Relaxed crystal structures

Pd3Cu5 (Cmmm), relaxed in r2SCAN:
{"group": "Cmmm", "cell": {"a": 6.967, "b": 7.699, "c": 3.835}, "sites": [["Pd", "2a", 0, 0, 0], ["Pd", "4j", 0, 0.2597, 0.5], ["Cu", "2b", 0.5, 0, 0], ["Cu", "4e", 0.25, 0.25, 0], ["Cu", "4h", 0.2488, 0, 0.5]]}

Pd3Cu5 (Im-3m), relaxed in r2SCAN:
{"group": "Im-3m", "cell": {"a": 5.9}, "sites": [["Cu", "2a", 0, 0, 0], ["Pd", "6b", 0, 0.5, 0.5], ["Cu", "8c", 0.25, 0.25, 0.25]]}

Li3Cu13 (Im-3m), relaxed in r2SCAN:
{"group": "Im-3m", "cell": {"a": 7.166}, "sites": [["Cu", "2a", 0, 0, 0], ["Li", "6b", 0, 0.5, 0.5], ["Cu", "24h", 0, 0.2494, 0.2494]]}

Y3Cu9Al2 (Immm), relaxed in r2SCAN:
{"group": "Immm", "cell": {"a": 4.156, "b": 8.545, "c": 12.571}, "sites": [["Y", "2a", 0, 0, 0], ["Y", "4i", 0, 0, 0.2878], ["Cu", "2d", 0.5, 0, 0.5], ["Cu", "8l", 0, 0.2888, 0.1301], ["Cu", "8l", 0, 0.353, 0.3373], ["Al", "4h", 0, 0.1833, 0.5]]}
